Relaxed structures from a DFT study of Rh on Si's site in SiC (P63mc)

They can include metastable forms and reference structures, such as a clean host or a free molecule. Learned potentials proposed many of the starting structures, and made any amorphous part.

A periodic cell (C80RhSi79, net moment 1 μB), relaxed in HSE06:
160
Lattice="-6.1558 10.6622 0 7.6948 -2.6655 -10.0772 -12.3116 -5.3311 0" pbc="T T T"
Si 1.539 2.665 -10.076
Si -0.002 5.33 -10.074
Si -4.622 2.662 -10.048
Si -1.534 2.663 -10.046
Si -3.077 5.335 -10.048
C -6.157 -5.331 -8.197
C -3.076 -5.332 -8.197
C -7.696 -2.665 -8.195
C -4.616 -2.663 -8.197
C -1.536 -2.664 -8.194
C 1.54 -2.664 -8.187
C 4.616 -2.666 -8.192
C -9.235 -0.001 -8.189
C -6.16 0 -8.192
C -3.076 0.003 -8.191
C 0.001 0 -8.187
C 3.076 0.001 -8.194
C -10.774 2.663 -8.194
C -7.697 2.662 -8.192
C -4.63 2.658 -8.162
C -1.526 2.659 -8.16
C 1.54 2.665 -8.186
C -6.153 5.332 -8.191
C -3.077 5.345 -8.161
C 0 5.331 -8.186
Si -4.617 -6.222 -7.571
Si -6.157 -3.552 -7.571
Si -3.074 -3.552 -7.571
Si 0.001 -3.554 -7.559
Si -7.696 -0.89 -7.56
Si -4.617 -0.882 -7.569
Si -1.538 -0.888 -7.559
Si 1.539 -0.888 -7.558
Si 4.614 -0.89 -7.57
Si -9.236 1.777 -7.56
Si -3.078 1.778 -7.55
Si 3.079 1.777 -7.56
Si -7.69 4.44 -7.569
Si -4.616 4.442 -7.551
Si 1.539 4.442 -7.557
Si -0.001 7.109 -7.559
Si -6.163 1.773 -7.548
Si 0.007 1.774 -7.545
Si -1.538 4.443 -7.549
Si -3.078 7.115 -7.547
C -7.702 -6.223 -5.682
C -9.232 -3.554 -5.664
C -6.159 -3.551 -5.681
C -3.073 -3.551 -5.681
C -10.772 -0.889 -5.662
C -7.695 -0.89 -5.664
C -4.617 -0.878 -5.682
C -1.539 -0.888 -5.663
C 1.538 -0.888 -5.663
C -12.312 1.778 -5.663
C -9.235 1.777 -5.664
C -6.161 1.774 -5.656
C -3.077 1.778 -5.657
C 0.005 1.775 -5.653
C -10.772 4.439 -5.68
C -7.687 4.438 -5.681
C -4.617 4.443 -5.657
C -1.537 4.444 -5.656
C -6.156 7.108 -5.664
C -3.078 7.112 -5.655
Si -6.155 -5.33 -5.076
Si -4.616 -2.665 -5.077
Si -9.234 5.332 -5.076
Si -10.77 -2.666 -5.037
Si -7.693 -2.667 -5.043
Si -1.54 -2.666 -5.043
Si -12.311 0.001 -5.038
Si -9.233 0 -5.041
Si -6.155 -0.002 -5.043
Si -3.079 0 -5.044
Si 0 -0.001 -5.037
Si 3.079 -0.001 -5.046
Si -10.773 2.668 -5.043
Si -7.697 2.667 -5.043
Si -4.619 2.665 -5.039
Si -1.537 2.666 -5.037
Si -6.157 5.33 -5.043
Si -3.078 5.333 -5.038
Si -4.618 7.998 -5.038
Si -1.539 8 -5.042
C -9.241 -5.334 -3.154
C -7.697 -2.664 -3.151
C -4.616 -2.585 -3.214
C -9.233 0.001 -3.151
C -6.156 0.005 -3.153
C -3.077 0.007 -3.153
C -13.856 2.662 -3.152
C -10.772 2.664 -3.15
C -7.691 2.663 -3.153
C -12.381 5.292 -3.212
C -9.165 5.293 -3.211
C -6.149 5.329 -3.153
C -7.692 7.998 -3.151
C -10.772 -2.665 -3.149
C -12.31 0.001 -3.15
C -0.001 -0.001 -3.149
C -4.617 2.666 -3.149
C -1.538 2.667 -3.149
C -3.077 5.33 -3.149
C -4.618 7.997 -3.15
Si -10.777 -4.442 -2.52
Si -7.711 -4.437 -2.513
Si -12.311 -1.776 -2.521
Si -9.235 -1.775 -2.52
Si -6.168 -1.767 -2.513
Si -3.064 -1.766 -2.513
Si -13.851 0.885 -2.52
Si -10.772 0.887 -2.52
Si -7.695 0.889 -2.519
Si -4.617 0.89 -2.519
Si -1.537 0.892 -2.52
Si -12.314 3.538 -2.512
Si -9.232 3.539 -2.512
Si -15.391 3.553 -2.52
Si -6.155 3.554 -2.519
Si -3.078 3.554 -2.52
Rh -10.773 6.221 -2.511
Si -7.679 6.226 -2.512
Si -4.613 6.22 -2.519
Si -6.154 8.886 -2.518
C -10.773 -4.443 -0.627
C -12.311 -1.776 -0.628
C -9.231 -1.777 -0.626
C -6.153 -1.777 -0.622
C -13.851 0.889 -0.627
C -10.771 0.891 -0.626
C -7.693 0.89 -0.626
C -4.617 0.889 -0.625
C -1.539 0.888 -0.627
C -15.391 3.553 -0.627
C -12.313 3.555 -0.621
C -9.232 3.557 -0.621
C -6.156 3.555 -0.625
C -3.079 3.554 -0.627
C -13.85 6.218 -0.622
C -7.696 6.218 -0.62
C -4.618 6.22 -0.625
C -9.235 8.884 -0.622
C -6.158 8.883 -0.624
C -10.773 6.218 -0.452
Si -10.771 -2.665 -0.006
Si -7.691 -2.666 0
Si -12.311 0.001 -0.006
Si -9.232 0.001 -0.004
Si -6.154 0 0
Si -3.078 -0.001 -0.002
Si -0.001 -0.002 -0.004
Si -13.853 2.666 -0.003
Si -10.771 2.669 0
Si -7.694 2.667 0.001
Si -4.618 2.666 -0.004
Si -1.539 2.666 -0.006
Si -15.391 5.329 -0.002
Si -3.079 5.331 -0.005
Si -4.618 7.996 -0.001

A periodic cell (C80RhSi79, charge -1, net moment 2 μB), relaxed in HSE06:
160
Lattice="-6.1558 10.6622 0 7.6948 -2.6655 -10.0772 -12.3116 -5.3311 0" pbc="T T T"
Si -0.012 -5.324 -10.07
Si 4.619 -2.666 -10.076
Si -9.23 0.001 -10.076
Si -3.078 -0.005 -10.074
Si 0.004 -0.001 -10.073
Si -10.77 2.664 -10.073
Si -4.62 2.666 -10.075
Si -1.541 2.662 -10.075
Si -3.083 5.332 -10.075
Si 0 5.329 -10.076
C -4.707 -2.626 -8.266
C -3.122 -5.469 -8.237
C -6.164 -5.342 -8.192
C -7.705 -2.667 -8.192
C 1.558 -2.659 -8.189
C 4.619 -2.669 -8.188
C -1.421 -2.556 -8.239
C -9.231 -0.001 -8.188
C -6.158 0.002 -8.192
C -3.075 0.008 -8.188
C 0.018 0.033 -8.186
C 3.079 0.002 -8.19
C -10.79 2.638 -8.185
C -7.693 2.655 -8.191
C -4.622 2.67 -8.187
C -1.543 2.666 -8.186
C 1.542 2.675 -8.188
C -6.169 5.341 -8.182
C -3.084 5.331 -8.186
C -0.007 5.321 -8.187
Si -4.632 -6.241 -7.553
Si -6.156 -3.564 -7.565
Rh -3.07 -3.557 -7.57
Si 0.004 -3.531 -7.554
Si -7.692 -0.893 -7.561
Si -4.61 -0.893 -7.565
Si -1.522 -0.867 -7.554
Si 1.539 -0.881 -7.559
Si 4.615 -0.89 -7.561
Si -9.238 1.776 -7.559
Si -6.158 1.774 -7.56
Si -3.082 1.778 -7.559
Si 0.006 1.791 -7.558
Si 3.076 1.779 -7.561
Si -7.711 4.436 -7.554
Si -4.63 4.448 -7.558
Si -1.546 4.439 -7.558
Si 1.541 4.446 -7.559
Si -3.074 7.11 -7.559
Si -0.005 7.095 -7.558
C -7.693 -6.219 -5.666
C -9.231 -3.554 -5.665
C -6.15 -3.556 -5.666
C -10.771 -0.888 -5.665
C -7.692 -0.891 -5.665
C -4.612 -0.898 -5.667
C -1.532 -0.884 -5.658
C 1.542 -0.886 -5.662
C -12.313 1.773 -5.663
C -9.233 1.775 -5.664
C -6.156 1.773 -5.664
C -3.08 1.775 -5.664
C 0.002 1.781 -5.662
C -10.775 4.435 -5.657
C -7.698 4.439 -5.659
C -4.622 4.443 -5.663
C -1.542 4.441 -5.664
C -6.152 7.114 -5.657
C -3.076 7.109 -5.663
C -3.059 -3.566 -5.493
Si -6.15 -5.331 -5.041
Si -10.77 -2.665 -5.041
Si -7.687 -2.668 -5.042
Si -4.602 -2.678 -5.026
Si -1.538 -2.665 -5.017
Si -9.23 -0.001 -5.041
Si -6.148 -0.008 -5.045
Si -3.075 -0.007 -5.043
Si 0 0.001 -5.039
Si 3.081 0 -5.042
Si -10.773 2.665 -5.039
Si -7.695 2.666 -5.042
Si -4.619 2.664 -5.042
Si -1.541 2.663 -5.042
Si -9.236 5.33 -5.016
Si -6.163 5.336 -5.042
Si -3.082 5.33 -5.044
Si -0.001 5.329 -5.042
Si -4.617 7.999 -5.039
Si -1.537 7.998 -5.043
C -9.229 -5.331 -3.155
C -10.771 -2.666 -3.154
C -7.695 -2.665 -3.15
C -12.313 -0.002 -3.156
C -9.23 0 -3.154
C -6.151 -0.003 -3.156
C 0.003 0 -3.151
C -13.848 2.668 -3.157
C -10.772 2.662 -3.15
C -7.693 2.665 -3.153
C -4.618 2.665 -3.152
C -1.542 2.662 -3.156
C -3.082 5.329 -3.158
C -4.626 -2.662 -3.128
C -3.077 -0.002 -3.15
C -12.311 5.331 -3.148
C -9.234 5.311 -3.121
C -6.157 5.333 -3.15
C -7.678 8.006 -3.121
C -4.612 7.999 -3.148
Si -10.77 -4.447 -2.525
Si -7.693 -4.441 -2.518
Si -12.314 -1.781 -2.526
Si -9.234 -1.776 -2.516
Si -6.158 -1.776 -2.51
Si -3.076 -1.78 -2.514
Si -13.856 0.891 -2.532
Si -10.771 0.888 -2.523
Si -7.686 0.891 -2.527
Si -4.615 0.886 -2.521
Si -1.538 0.886 -2.52
Si -9.233 3.545 -2.506
Si -15.386 3.555 -2.52
Si -12.309 3.554 -2.52
Si -6.157 3.555 -2.521
Si -3.078 3.553 -2.522
Si -10.77 6.218 -2.513
Si -7.697 6.22 -2.514
Si -4.618 6.221 -2.521
Si -6.149 8.888 -2.506
C -13.861 0.894 -0.651
C -10.772 -4.454 -0.643
C -12.32 -1.782 -0.642
C -9.239 -1.773 -0.624
C -6.162 -1.774 -0.616
C -10.773 0.893 -0.637
C -7.682 0.896 -0.646
C -4.613 0.889 -0.626
C -1.538 0.886 -0.625
C -9.233 3.547 -0.614
C -15.387 3.555 -0.626
C -12.311 3.555 -0.624
C -6.154 3.558 -0.626
C -3.078 3.554 -0.628
C -13.853 6.224 -0.622
C -10.775 6.219 -0.617
C -7.696 6.218 -0.618
C -4.617 6.221 -0.626
C -9.235 8.885 -0.618
C -6.152 8.885 -0.615
Si -10.784 -2.669 -0.005
Si -12.314 -0.002 -0.028
Si -9.231 0.013 -0.001
Si -6.157 0.005 0
Si -13.85 2.661 -0.005
Si -4.616 2.667 -0.002
Si -1.537 2.664 -0.002
Si -15.393 5.333 -0.003
Si -6.155 5.333 0
Si -3.075 5.332 -0.005
